Relaxed point defects in BeCdSi2As4 (I-42m)

Each is one defect in a periodic cell, named by the atoms that it adds and removes. Nearby atoms may have rearranged, and its site needn't be the most stable one. Unless it was free, the lattice is the bulk crystal's, which may come from another functional.

One interstitial Cd atom (As24Be6Cd7Si12, charge +1, atomic moments summing to 0.4 μB), relaxed in r2SCAN:
49
Lattice="2.7573 -8.2719 -5.5833 2.7573 8.2719 -5.5833 8.2719 -2.7573 5.5833" pbc="T T T"
Si 5.655 -2.754 -8.306
As 4.111 -4.093 -6.87
As 7.085 -1.477 -6.926
As 4.058 1.604 -6.934
Be 2.774 -2.753 -5.579
Be 8.295 -2.75 -5.566
Cd 5.51 0.007 -5.556
Be 8.237 2.748 -5.606
Be 2.768 2.792 -5.573
Cd 5.622 -5.67 -5.437
As 7.018 -3.957 -4.185
As 4.005 -1.527 -4.18
As 9.521 -1.497 -4.162
As 7.025 1.536 -4.166
As 4.015 4.012 -4.166
As 3.951 -7.079 -4.15
As 12.657 -3.877 -4.128
Cd 11.02 -5.538 -3.08
Si 5.519 -8.273 -2.79
Si 2.775 -5.477 -2.797
Si 8.139 -5.504 -2.782
Si 5.508 -2.749 -2.821
Si 2.763 -0.019 -2.844
Si 8.27 0.012 -2.819
Si 5.502 2.757 -2.809
Si 8.246 5.501 -2.823
Si 11.053 -2.599 -2.725
As 1.267 -1.249 -1.454
As 6.759 -1.241 -1.46
As 4.256 1.227 -1.465
As 9.744 -9.846 -1.406
As 6.712 -6.771 -1.383
As 4.296 -4.263 -1.432
As 9.834 1.21 -1.444
As 6.702 4.313 -1.435
As 9.721 -4.158 -1.291
Be 5.448 -0.066 -0.15
Cd 8.251 2.741 -0.238
Cd 8.278 -8.27 -0.009
Cd 2.766 -2.764 -0.025
Cd 8.135 -2.651 0.135
As 9.791 -6.748 1.385
As 6.714 -4.316 1.414
As 4.264 -1.228 1.388
As 9.827 -1.243 1.395
As 6.62 1.11 1.421
Si 8.286 -5.51 2.765
Si 8.274 -0.141 2.797
Be 8.324 -2.749 5.461

One interstitial Si atom (As24Be6Cd6Si13, charge +4), loosely relaxed in r2SCAN:
49
Lattice="2.7573 -8.2719 -5.5833 2.7573 8.2719 -5.5833 8.2719 -2.7573 5.5833" pbc="T T T"
Si 8.272 0 -8.36
Si 5.757 -2.765 -8.325
As 4.014 -4.03 -7.055
As 7.1 -1.475 -6.905
As 4.063 1.611 -6.906
Be 8.275 -2.782 -5.556
Cd 11.002 0.001 -5.595
Be 2.803 2.824 -5.552
Be 8.221 2.779 -5.59
Be 2.741 -2.776 -5.525
Cd 5.517 0.009 -5.543
Cd 5.499 -5.751 -5.449
As 6.938 -4.002 -4.242
As 3.998 -1.529 -4.191
As 9.483 -1.497 -4.176
As 7.032 1.54 -4.165
As 4.098 4.053 -4.208
As 3.847 -7.156 -4.1
As 12.58 -3.969 -4.017
Si 11.023 -5.533 -3.035
Si 2.751 -5.466 -2.777
Si 8.036 -5.502 -2.78
Si 5.481 -2.758 -2.813
Si 2.77 -0.036 -2.827
Si 8.276 0.032 -2.817
Si 5.534 2.771 -2.813
Si 11.03 -2.511 -2.725
As 9.778 -4.262 -1.486
As 6.792 -1.263 -1.478
As 4.253 1.261 -1.48
As 9.723 -9.858 -1.371
As 6.675 -6.765 -1.357
As 4.281 -4.255 -1.422
As 1.271 -1.26 -1.449
As 9.863 1.195 -1.434
As 6.706 4.336 -1.428
Cd 8.29 2.765 -0.299
Be 5.512 -0.01 -0.181
Cd 2.858 -2.66 -0.017
Cd 8.169 -2.674 0.13
As 9.758 -6.776 1.393
As 6.734 -4.315 1.412
As 9.869 -1.252 1.372
As 4.363 -1.129 1.433
As 6.723 1.202 1.515
Si 8.289 -5.507 2.77
Si 5.513 -2.768 2.76
Si 8.295 -0.226 2.818
Be 8.272 -2.824 5.451

One interstitial Si atom (As24Be6Cd6Si13, charge +3, atomic moments summing to 0.5 μB), loosely relaxed in r2SCAN:
49
Lattice="2.7573 -8.2719 -5.5833 2.7573 8.2719 -5.5833 8.2719 -2.7573 5.5833" pbc="T T T"
Si 5.73 -2.776 -8.314
As 4.019 -4.038 -7.017
As 7.1 -1.468 -6.927
As 4.064 1.61 -6.923
Be 8.288 -2.76 -5.569
Cd 5.512 0.003 -5.554
Be 2.784 2.802 -5.56
Be 8.23 2.764 -5.6
Cd 5.52 -5.685 -5.464
Be 2.751 -2.766 -5.52
As 6.949 -3.95 -4.228
As 3.997 -1.519 -4.175
As 9.5 -1.483 -4.18
As 7.029 1.535 -4.171
As 4.068 4.017 -4.191
As 3.879 -7.128 -4.131
As 12.569 -3.984 -4.037
Si 11.014 -5.534 -3.016
Si 5.517 -8.269 -2.797
Si 2.764 -5.471 -2.785
Si 8.054 -5.469 -2.787
Si 5.484 -2.739 -2.804
Si 2.77 -0.034 -2.81
Si 8.275 0.031 -2.822
Si 5.528 2.757 -2.81
Si 11.033 -2.53 -2.728
As 6.785 -1.24 -1.462
As 4.26 1.254 -1.452
As 9.727 -9.871 -1.39
As 6.687 -6.764 -1.382
As 4.287 -4.257 -1.423
As 9.775 -4.237 -1.448
As 1.265 -1.269 -1.437
As 9.849 1.202 -1.439
As 6.709 4.325 -1.438
Cd 8.266 2.748 -0.265
Be 5.507 -0.013 -0.145
Cd 8.265 -8.264 -0.031
Cd 2.822 -2.708 -0.005
Cd 8.177 -2.682 0.103
As 9.771 -6.77 1.394
As 6.736 -4.318 1.401
As 9.865 -1.272 1.388
As 4.334 -1.165 1.408
As 6.726 1.21 1.519
Si 5.503 -2.777 2.745
Si 8.287 -5.514 2.767
Si 8.307 -0.221 2.819
Be 8.275 -2.815 5.464

One interstitial Si atom (As24Be6Cd6Si13, charge +1, atomic moments summing to 0.5 μB), relaxed in r2SCAN:
49
Lattice="2.7573 -8.2719 -5.5833 2.7573 8.2719 -5.5833 8.2719 -2.7573 5.5833" pbc="T T T"
Si 5.524 -2.738 -8.35
Si 5.482 2.777 -8.368
Si 8.171 0.087 -8.326
As 4.043 -4.01 -6.981
As 7.006 -1.479 -6.957
As 3.993 1.527 -6.979
Be 2.761 -8.267 -5.583
Be 2.806 -2.803 -5.57
Be 8.244 -2.72 -5.582
Cd 10.992 0.041 -5.562
Cd 5.458 5.504 -5.572
Cd 5.525 -5.521 -5.526
Cd 5.506 0.036 -5.537
As 12.553 -3.988 -4.178
As 3.941 -6.995 -4.147
As 6.992 -3.913 -4.146
As 4.01 -1.521 -4.148
As 9.498 -1.514 -4.15
As 7.039 1.55 -4.127
As 3.972 3.974 -4.139
Si 8.174 -5.436 -2.793
Si 5.444 -2.784 -2.772
Si 11.059 -2.734 -2.808
Si 2.779 -0.045 -2.777
Si 8.314 0.043 -2.772
Si 11.055 2.741 -2.778
Si 5.504 2.768 -2.756
Si 8.24 5.551 -2.783
As 9.901 -4.378 -1.498
As 9.77 -9.764 -1.354
As 6.726 -6.705 -1.385
As 4.233 -4.278 -1.373
As 1.227 -1.224 -1.405
As 6.754 -1.246 -1.385
As 4.246 1.235 -1.401
As 9.798 1.263 -1.369
As 6.714 4.295 -1.384
Cd 8.463 -2.926 -0.119
Be 5.502 -5.487 0.004
Be 5.431 0.035 0.004
Be 11.026 -0.003 -0.018
Cd 8.258 2.791 -0.007
Si 6.889 -1.344 1.202
As 9.789 -6.744 1.421
As 6.77 -4.277 1.448
As 9.813 -1.241 1.444
As 4.142 -1.2 1.476
As 6.698 1.346 1.461
Si 8.249 0.021 2.795

As in place of one Be atom (As25Be5Cd6Si12, charge +3), loosely relaxed in r2SCAN:
48
Lattice="2.7573 -8.2719 -5.5833 2.7573 8.2719 -5.5833 8.2719 -2.7573 5.5833" pbc="T T T"
Si 5.596 -2.789 -8.337
Si 8.338 -0.058 -8.3
Si 5.446 2.82 -8.32
As 3.993 -3.953 -6.997
As 4.007 1.516 -6.962
As 7.031 -1.51 -6.95
Cd 5.564 -5.471 -5.686
Be 8.255 -2.779 -5.582
Be 8.25 2.735 -5.614
Cd 5.508 -0.001 -5.54
Cd 10.964 0.03 -5.469
Cd 5.562 5.46 -5.478
As 7.016 -4.003 -4.172
As 3.981 -1.536 -4.165
As 9.462 -1.538 -4.16
As 7.034 1.527 -4.176
As 3.984 3.965 -4.161
As 4.129 -6.906 -4.065
As 12.404 -4.115 -4.087
Si 2.819 0.071 -2.853
Si 8.274 -5.506 -2.806
Si 5.515 -2.75 -2.791
Si 8.24 -0.004 -2.803
Si 5.528 2.75 -2.803
Si 10.943 2.714 -2.843
Si 8.223 5.439 -2.845
Si 10.961 -2.685 -2.732
As 9.676 -9.666 -1.506
As 1.359 -1.346 -1.5
As 6.774 -6.742 -1.401
As 4.276 -4.271 -1.41
As 9.781 -4.282 -1.41
As 6.75 -1.242 -1.413
As 4.305 1.231 -1.416
As 9.793 1.202 -1.431
As 6.724 4.288 -1.414
Cd 8.218 2.696 -0.12
Be 11.022 -5.489 -0.021
Cd 8.26 -2.756 -0.018
Be 5.535 -0.009 -0.029
Be 11.03 0.003 -0.022
As 9.79 -6.71 1.406
As 6.74 -4.284 1.372
As 4.309 -1.221 1.42
As 9.787 -1.236 1.37
As 6.748 1.233 1.407
Si 8.35 0.064 2.726
As 8.271 -2.753 5.58

As in place of one Be atom (As25Be5Cd6Si12, charge +1), relaxed in r2SCAN:
48
Lattice="2.7573 -8.2719 -5.5833 2.7573 8.2719 -5.5833 8.2719 -2.7573 5.5833" pbc="T T T"
Si 8.296 -0.059 -8.301
Si 5.478 2.787 -8.293
Si 5.534 -2.832 -8.226
As 3.967 -4.089 -6.952
As 7.052 -1.547 -6.918
As 3.993 1.534 -6.913
Cd 5.56 -5.567 -5.614
Cd 5.546 0.01 -5.565
Be 8.292 -2.781 -5.547
Cd 10.988 -0.032 -5.529
Cd 5.474 5.509 -5.541
As 7.023 -4.007 -4.172
As 4.027 -1.561 -4.234
As 7.047 1.54 -4.171
As 9.509 -1.551 -4.108
As 3.975 4.005 -4.127
As 4.1 -6.945 -3.988
As 12.452 -4.096 -3.872
Si 2.83 0.045 -2.939
Si 8.256 -5.53 -2.804
Si 5.517 -2.754 -2.808
Si 8.275 0.021 -2.782
Si 5.543 2.781 -2.792
Si 10.963 -2.751 -2.638
As 9.662 -9.619 -1.654
As 1.393 -1.302 -1.631
As 4.296 1.227 -1.47
As 6.766 -6.753 -1.396
As 9.727 -4.347 -1.352
As 4.275 -4.243 -1.387
As 6.753 -1.229 -1.423
As 9.806 1.28 -1.415
As 6.774 4.321 -1.419
Be 5.514 0.007 -0.052
Be 11.021 -5.565 -0.015
Be 5.501 -5.525 -0.041
Cd 8.24 -2.756 -0.016
Be 11.031 0.05 -0.01
Cd 8.313 2.83 -0.017
As 10.976 5.501 -0.045
As 9.783 -1.217 1.324
As 6.731 1.304 1.334
As 9.791 -6.796 1.398
As 6.732 -4.281 1.362
As 4.239 -1.198 1.359
Si 8.246 -5.535 2.701
Si 5.461 -2.766 2.685
Si 8.283 0.07 2.655

As in place of one Be atom (As25Be5Cd6Si12, charge +2, atomic moments summing to 0.5 μB), relaxed in r2SCAN:
48
Lattice="2.7573 -8.2719 -5.5833 2.7573 8.2719 -5.5833 8.2719 -2.7573 5.5833" pbc="T T T"
Si 5.567 -2.807 -8.281
Si 8.318 -0.051 -8.3
Si 5.467 2.804 -8.305
As 3.985 -4.02 -6.973
As 7.043 -1.523 -6.933
As 4.002 1.526 -6.938
Cd 5.565 -5.519 -5.649
Be 8.274 -2.778 -5.564
Cd 5.526 0.006 -5.547
Cd 10.973 0.004 -5.498
Cd 5.518 5.483 -5.511
As 7.022 -4.005 -4.173
As 4.001 -1.548 -4.198
As 7.041 1.536 -4.171
As 9.488 -1.543 -4.135
As 3.979 3.987 -4.144
As 4.121 -6.919 -4.024
As 12.403 -4.128 -3.981
Si 2.824 0.059 -2.894
Si 10.975 2.727 -2.864
Si 8.224 5.476 -2.875
Si 8.268 -5.518 -2.806
Si 5.517 -2.753 -2.8
Si 8.259 0.008 -2.792
Si 5.533 2.768 -2.797
Si 10.965 -2.716 -2.686
As 9.663 -9.637 -1.58
As 1.381 -1.329 -1.568
As 6.772 -6.745 -1.398
As 4.277 -4.256 -1.396
As 9.76 -4.314 -1.38
As 6.752 -1.237 -1.418
As 4.3 1.229 -1.441
As 9.802 1.24 -1.426
As 6.749 4.31 -1.421
Cd 8.252 2.752 -0.083
Be 5.497 -5.531 -0.036
Be 11.022 -5.531 -0.017
Cd 8.253 -2.757 -0.019
Be 5.522 -0.005 -0.041
Be 11.031 0.027 -0.015
As 11.002 5.507 -0.016
As 9.785 -1.225 1.347
As 9.792 -6.757 1.403
As 6.738 -4.282 1.364
As 4.269 -1.209 1.389
As 6.737 1.261 1.372
Si 8.317 0.065 2.695

As in place of one Cd atom (As25Be6Cd5Si12, charge +3), relaxed in r2SCAN:
48
Lattice="2.7573 -8.2719 -5.5833 2.7573 8.2719 -5.5833 8.2719 -2.7573 5.5833" pbc="T T T"
Si 5.429 -2.767 -8.362
As 3.98 -4.059 -7.014
As 7.016 -1.481 -6.898
As 4.045 1.518 -6.906
Cd 5.532 -5.517 -5.59
As 5.52 0.007 -5.554
Cd 5.485 5.51 -5.56
Be 8.302 -2.733 -5.495
Be 2.727 2.723 -5.491
As 3.986 -1.53 -4.265
As 7.053 1.546 -4.252
As 4.011 -7.035 -4.165
As 7.056 -4.004 -4.186
As 12.55 -3.992 -4.182
As 9.616 -1.486 -4.156
As 3.958 4.021 -4.139
Si 5.544 -8.205 -2.785
Si 2.859 -5.486 -2.792
Si 8.294 -5.532 -2.834
Si 11.044 -2.816 -2.776
Si 5.592 -2.749 -2.82
Si 2.714 0.045 -2.815
Si 8.32 -0.049 -2.781
Si 5.45 2.785 -2.776
Si 11.048 2.76 -2.764
Si 8.248 5.527 -2.775
As 9.783 -9.806 -1.405
As 6.807 -6.738 -1.415
As 9.758 -4.29 -1.42
As 4.292 -4.196 -1.424
As 1.261 -1.234 -1.412
As 6.755 -1.23 -1.417
As 4.263 1.217 -1.439
As 9.828 1.204 -1.411
As 6.716 4.304 -1.416
Be 5.533 -5.496 -0.144
Be 11.036 -5.538 -0.135
Cd 8.36 -8.207 -0.002
Cd 8.172 -2.858 0.001
Be 0.014 0.007 -0.02
Be 5.479 -0.016 -0.018
Cd 8.256 2.743 -0.005
As 9.698 -1.289 1.376
As 4.237 -1.245 1.43
As 6.737 1.213 1.38
As 9.866 -6.694 1.465
As 6.661 -4.374 1.481
Si 8.225 -0.029 2.766

Be in place of one As atom (As23Be7Cd6Si12, charge +1), relaxed in r2SCAN:
48
Lattice="2.7573 -8.2719 -5.5833 2.7573 8.2719 -5.5833 8.2719 -2.7573 5.5833" pbc="T T T"
Be 6.367 0.851 -9.43
Si 8.198 0.004 -8.398
Si 5.496 2.649 -8.399
Si 5.633 -2.712 -8.296
As 4.047 -3.999 -6.984
As 7.148 -1.563 -6.903
As 3.951 1.595 -6.89
Cd 10.965 -0.071 -5.553
Cd 5.526 -0.015 -5.601
Be 8.277 2.759 -5.567
Cd 4.913 -6.126 -5.475
Be 8.217 -2.913 -5.486
Be 2.754 2.849 -5.502
As 6.798 -4.242 -4.301
As 3.991 -1.547 -4.225
As 7.02 1.523 -4.172
As 9.453 -1.585 -4.115
As 4.062 4.064 -4.147
As 12.922 -3.617 -4.037
Si 8.238 -5.531 -2.869
Si 5.484 -2.818 -2.854
Si 2.809 0.013 -2.865
Si 8.261 0.019 -2.777
Si 5.547 2.789 -2.765
Si 11.064 -2.676 -2.716
As 9.781 -9.712 -1.516
As 9.803 -4.313 -1.469
As 1.293 -1.242 -1.522
As 6.717 -1.248 -1.459
As 6.739 -6.768 -1.444
As 4.25 -4.327 -1.444
As 4.242 1.283 -1.403
As 9.808 1.291 -1.406
As 6.811 4.32 -1.402
Be 0.249 0.255 -0.289
Be 10.992 -5.568 0.012
Cd 2.818 -2.691 -0.007
Cd 8.302 -2.732 -0.033
Be 5.554 0.056 -0.005
Cd 8.542 3.039 0.077
As 6.867 1.376 1.301
As 9.759 -6.817 1.398
As 6.77 -4.259 1.371
As 4.308 -1.166 1.405
As 9.797 -1.201 1.39
Si 8.286 -5.516 2.735
Si 5.53 -2.72 2.733
Si 8.29 0.081 2.724

Be in place of one As atom (As23Be7Cd6Si12, charge +3), loosely relaxed in r2SCAN:
48
Lattice="2.7573 -8.2719 -5.5833 2.7573 8.2719 -5.5833 8.2719 -2.7573 5.5833" pbc="T T T"
Be 6.262 0.749 -9.211
Si 5.632 -2.774 -8.295
As 3.993 -3.974 -6.965
As 7.15 -1.536 -6.962
As 4.031 1.61 -6.995
Cd 5.526 -0.008 -5.576
Cd 10.958 -0.013 -5.579
Be 8.249 2.758 -5.56
Be 8.276 -2.815 -5.471
Be 2.796 2.824 -5.504
Cd 5.366 -5.641 -5.441
As 4.002 -1.518 -4.175
As 6.955 -4.055 -4.147
As 9.486 -1.513 -4.131
As 7.011 1.525 -4.145
As 4.069 4.027 -4.138
As 12.861 -3.693 -4.003
Si 5.526 -8.285 -2.88
Si 2.744 -5.481 -2.93
Si 8.285 -5.5 -2.792
Si 5.504 -2.735 -2.774
Si 2.792 0.023 -2.825
Si 8.267 0.028 -2.771
Si 11.028 -2.659 -2.737
Si 5.523 2.768 -2.734
As 9.741 -9.708 -1.498
As 6.717 -6.748 -1.459
As 4.262 -4.313 -1.468
As 1.309 -1.297 -1.494
As 9.82 -4.253 -1.431
As 6.757 -1.21 -1.406
As 4.254 1.221 -1.352
As 9.843 1.26 -1.416
As 6.779 4.341 -1.403
Be 10.765 5.249 -0.428
Be 11.014 -5.483 0.015
Cd 2.824 -2.747 0.014
Cd 8.296 -2.725 0.017
Be 5.599 0.061 0.031
Cd 8.465 2.945 0.025
As 9.741 -6.736 1.324
As 6.757 -4.263 1.38
As 4.335 -1.199 1.357
As 9.825 -1.212 1.407
As 6.865 1.365 1.374
Si 8.275 -5.518 2.726
Si 5.521 -2.733 2.728
Si 8.32 0.052 2.747

Be in place of one As atom (As23Be7Cd6Si12, charge -1), relaxed in r2SCAN:
48
Lattice="2.7573 -8.2719 -5.5833 2.7573 8.2719 -5.5833 8.2719 -2.7573 5.5833" pbc="T T T"
Si 8.182 0.006 -8.41
Si 5.504 2.647 -8.412
Si 5.624 -2.711 -8.266
As 4.059 -4.015 -6.957
As 7.131 -1.544 -6.878
As 3.969 1.599 -6.872
Cd 5.527 -0.001 -5.585
Cd 4.94 -6.093 -5.475
Be 8.221 -2.901 -5.514
Cd 10.974 -0.054 -5.547
Be 2.757 2.85 -5.523
As 6.823 -4.224 -4.27
As 3.998 -1.549 -4.212
As 7.034 1.542 -4.158
As 9.467 -1.58 -4.102
As 4.057 4.074 -4.129
As 12.921 -3.613 -4.009
Be 3.63 -7.401 -3.84
Si 8.236 -5.54 -2.831
Si 5.486 -2.82 -2.822
Si 2.826 0.017 -2.846
Si 8.269 0.026 -2.761
Si 11.065 -2.67 -2.689
Si 5.547 2.794 -2.746
As 9.783 -9.706 -1.497
As 1.299 -1.23 -1.502
As 6.756 -6.793 -1.42
As 4.226 -4.293 -1.419
As 9.792 -4.294 -1.443
As 6.744 -1.25 -1.436
As 4.235 1.3 -1.38
As 9.811 1.314 -1.388
As 6.832 4.32 -1.387
Be 0.26 0.278 -0.316
Be 10.998 -5.563 -0.027
Be 5.52 -5.509 -0.049
Cd 2.818 -2.684 0.001
Cd 8.305 -2.733 -0.016
Be 5.552 0.056 -0.049
Cd 8.539 3.04 0.091
As 6.864 1.375 1.313
As 9.769 -6.798 1.409
As 6.757 -4.264 1.375
As 4.316 -1.155 1.417
As 9.804 -1.191 1.408
Si 8.292 -5.502 2.738
Si 5.531 -2.71 2.734
Si 8.291 0.095 2.747

Be in place of one As atom (As23Be7Cd6Si12, charge +2, atomic moments summing to 0.6 μB), relaxed in r2SCAN:
48
Lattice="2.7573 -8.2719 -5.5833 2.7573 8.2719 -5.5833 8.2719 -2.7573 5.5833" pbc="T T T"
Be 6.273 0.765 -9.193
Si 5.629 -2.769 -8.285
As 3.988 -3.979 -6.965
As 4.036 1.597 -6.978
As 7.129 -1.529 -6.936
Cd 5.525 -0.003 -5.567
Cd 10.965 -0.018 -5.576
Be 8.251 2.756 -5.597
Cd 5.398 -5.607 -5.478
Be 8.274 -2.813 -5.499
Be 2.8 2.821 -5.527
As 4.001 -1.521 -4.174
As 6.967 -4.048 -4.141
As 9.486 -1.518 -4.125
As 7.017 1.535 -4.143
As 4.063 4.03 -4.129
As 12.867 -3.686 -4.003
Si 5.509 -8.293 -2.876
Si 2.736 -5.491 -2.929
Si 8.284 -5.509 -2.784
Si 5.503 -2.739 -2.766
Si 2.789 0.021 -2.827
Si 8.266 0.03 -2.766
Si 11.03 -2.661 -2.732
Si 5.529 2.773 -2.728
As 9.74 -9.713 -1.504
As 6.731 -6.768 -1.453
As 4.245 -4.3 -1.464
As 1.306 -1.297 -1.492
As 9.814 -4.251 -1.425
As 6.764 -1.215 -1.399
As 4.249 1.224 -1.354
As 9.839 1.269 -1.408
As 6.797 4.329 -1.387
Be 10.773 5.261 -0.439
Be 11.011 -5.485 -0.001
Cd 2.821 -2.745 0.016
Cd 8.293 -2.731 0.009
Be 5.59 0.055 0.01
Cd 8.471 2.941 0.03
As 9.745 -6.733 1.329
As 6.752 -4.267 1.374
As 4.332 -1.195 1.367
As 9.825 -1.212 1.4
As 6.862 1.358 1.37
Si 8.27 -5.519 2.724
Si 5.512 -2.738 2.725
Si 8.318 0.049 2.745

Be in place of one Si atom (As24Be7Cd6Si11, charge -2), relaxed in r2SCAN:
48
Lattice="2.7573 -8.2719 -5.5833 2.7573 8.2719 -5.5833 8.2719 -2.7573 5.5833" pbc="T T T"
Si 5.513 -2.76 -8.378
As 4.02 1.584 -7.069
As 4.001 -3.992 -6.961
As 7.025 -1.514 -6.992
Be 8.26 -2.76 -5.594
Cd 5.448 0.034 -5.633
Cd 5.466 -5.574 -5.516
As 7.019 -3.993 -4.174
As 12.534 -3.991 -4.168
As 4.01 -1.52 -4.164
As 9.514 -1.517 -4.181
As 7.026 1.527 -4.21
As 3.991 3.991 -4.193
As 3.933 -7.026 -4.091
Si 5.48 -8.245 -2.833
Be 2.759 -5.513 -2.81
Si 8.263 -5.512 -2.788
Si 2.76 -0.012 -2.789
Si 8.272 0.01 -2.814
Si 5.515 2.759 -2.812
Si 5.488 -2.79 -2.746
Si 11.048 -2.714 -2.748
As 4.255 -4.342 -1.488
As 9.79 -9.799 -1.373
As 6.763 -6.77 -1.409
As 9.79 -4.272 -1.417
As 1.25 -1.25 -1.399
As 6.763 -1.228 -1.419
As 9.789 1.245 -1.422
As 4.271 1.254 -1.407
As 6.754 4.279 -1.411
Be 5.511 -5.477 -0.054
Be 10.983 -5.52 0.023
Cd 2.817 -2.808 -0.05
Cd 8.264 -2.763 0.006
Be 0.05 -0.005 0.02
Be 5.51 -0.011 -0.013
Be 11.029 -0.045 -0.048
Cd 8.27 2.747 0.007
Cd 8.314 -8.212 0.057
As 6.751 -4.289 1.423
As 4.261 -1.244 1.414
As 9.783 -1.232 1.423
As 6.749 1.224 1.426
As 9.851 -6.765 1.485
Si 8.318 -5.532 2.752
Si 5.527 -2.752 2.79
Si 8.273 -0.003 2.823

Cd in place of one As atom (As23Be6Cd7Si12, charge +1), loosely relaxed in r2SCAN:
48
Lattice="2.7573 -8.2719 -5.5833 2.7573 8.2719 -5.5833 8.2719 -2.7573 5.5833" pbc="T T T"
Si 5.592 -2.78 -8.308
As 3.957 -3.979 -6.976
As 4.033 1.596 -6.995
As 7.111 -1.551 -6.943
Cd 5.469 -5.521 -5.569
Cd 5.535 0.004 -5.619
Be 8.241 2.737 -5.631
Be 2.773 2.787 -5.578
Be 8.258 -2.837 -5.543
Cd 11.018 -0.019 -5.528
Cd 5.549 5.534 -5.517
As 4.011 -1.502 -4.191
As 9.483 -1.535 -4.158
As 7.013 1.525 -4.162
As 6.987 -4.045 -4.12
As 12.7 -3.851 -4.079
As 4.021 3.999 -4.141
Cd 3.703 -7.342 -3.907
Si 2.643 -5.305 -2.869
Si 5.692 -8.415 -2.814
Si 8.282 -5.534 -2.763
Si 5.5 -2.731 -2.767
Si 11.022 -2.673 -2.753
Si 2.776 0.014 -2.827
Si 8.274 0.02 -2.796
Si 5.522 2.758 -2.752
As 9.733 -9.749 -1.48
As 1.3 -1.292 -1.466
As 6.776 -6.793 -1.403
As 4.238 -4.244 -1.422
As 9.796 -4.239 -1.422
As 6.781 -1.218 -1.416
As 4.251 1.213 -1.368
As 9.815 1.256 -1.418
As 6.786 4.286 -1.394
Be 10.76 5.242 -0.412
Be 11.007 -5.457 -0.022
Cd 8.268 -2.745 0.011
Be 5.582 0.024 -0.022
Cd 8.379 2.838 0.003
As 9.702 -6.63 1.342
As 6.735 -4.289 1.375
As 4.414 -1.273 1.374
As 9.808 -1.224 1.397
As 6.819 1.299 1.388
Si 8.229 -5.491 2.746
Si 5.529 -2.796 2.741
Si 8.297 0.016 2.755

Cd in place of one As atom (As23Be6Cd7Si12, charge +3), relaxed in r2SCAN:
48
Lattice="2.7573 -8.2719 -5.5833 2.7573 8.2719 -5.5833 8.2719 -2.7573 5.5833" pbc="T T T"
Si 5.593 -2.787 -8.352
As 3.98 -3.972 -6.988
As 7.113 -1.533 -6.993
As 4.022 1.588 -7.023
Cd 5.462 -5.544 -5.571
Cd 5.527 0.001 -5.612
Be 8.262 -2.831 -5.516
Cd 11.016 -0.053 -5.532
Be 8.251 2.748 -5.543
Be 2.757 2.793 -5.543
Cd 5.523 5.53 -5.517
As 4.008 -1.508 -4.194
As 9.462 -1.523 -4.163
As 7.002 1.518 -4.16
As 4.031 3.979 -4.152
As 6.965 -4.047 -4.133
As 12.683 -3.872 -4.108
Cd 3.648 -7.388 -3.882
Si 8.314 -5.494 -2.793
Si 2.644 -5.247 -2.752
Si 5.515 -2.704 -2.785
Si 11.009 -2.682 -2.789
Si 2.78 0.014 -2.837
Si 8.255 0.019 -2.797
Si 5.513 2.742 -2.755
Si 8.277 5.475 -2.819
Si 5.767 -8.388 -2.713
As 9.744 -9.737 -1.492
As 1.308 -1.308 -1.492
As 6.785 -6.723 -1.4
As 4.298 -4.249 -1.415
As 9.812 -4.231 -1.426
As 6.772 -1.213 -1.41
As 4.251 1.202 -1.37
As 9.817 1.23 -1.432
As 6.749 4.297 -1.404
Be 10.733 5.198 -0.44
Be 11.029 -5.461 -0.026
Cd 8.276 -2.736 0.004
Be 5.583 0.035 -0.007
Cd 8.356 2.822 -0.029
As 9.732 -6.667 1.325
As 6.756 -4.27 1.388
As 4.383 -1.25 1.359
As 9.804 -1.231 1.402
As 6.817 1.304 1.39
Si 8.309 0.028 2.744
Si 8.234 -5.515 2.754

Cd in place of one As atom (As23Be6Cd7Si12, charge -1), loosely relaxed in r2SCAN:
48
Lattice="2.7573 -8.2719 -5.5833 2.7573 8.2719 -5.5833 8.2719 -2.7573 5.5833" pbc="T T T"
Si 5.572 -2.735 -8.302
Si 8.363 -0.121 -8.27
Si 5.408 2.833 -8.283
As 3.977 -3.971 -6.994
As 7.099 -1.619 -6.86
As 3.919 1.57 -6.859
Cd 5.159 -5.849 -5.677
Cd 5.517 -0.022 -5.615
Be 8.206 -2.945 -5.494
Cd 11.015 -0.08 -5.477
Cd 5.506 5.592 -5.506
As 6.845 -4.215 -4.21
As 3.993 -1.553 -4.203
As 7.024 1.506 -4.181
As 12.763 -3.763 -4.088
As 9.45 -1.605 -4.115
As 4 4.011 -4.127
Cd 3.751 -7.298 -3.916
Si 8.227 -5.566 -2.781
Si 5.473 -2.818 -2.792
Si 2.783 -0.018 -2.834
Si 8.252 -0.004 -2.778
Si 5.534 2.744 -2.774
Si 10.991 2.75 -2.833
Si 11.033 -2.709 -2.704
As 9.723 -9.755 -1.487
As 1.263 -1.284 -1.502
As 9.763 -4.291 -1.415
As 6.736 -1.262 -1.431
As 4.264 1.229 -1.414
As 9.773 1.26 -1.396
As 6.783 4.256 -1.388
As 6.804 -6.801 -1.328
As 4.226 -4.23 -1.331
Be 5.503 -5.53 -0.032
Be 10.971 -5.539 0.001
Cd 8.253 -2.761 0.009
Be 5.53 -0.001 -0.022
Be 10.963 0.036 0.07
Cd 8.423 2.906 0.077
As 9.729 -6.744 1.441
As 6.722 -4.301 1.396
As 4.344 -1.241 1.448
As 9.755 -1.229 1.438
As 6.794 1.307 1.355
Si 5.505 -2.787 2.754
Si 8.242 0.043 2.775
Be 8.393 -2.621 5.211
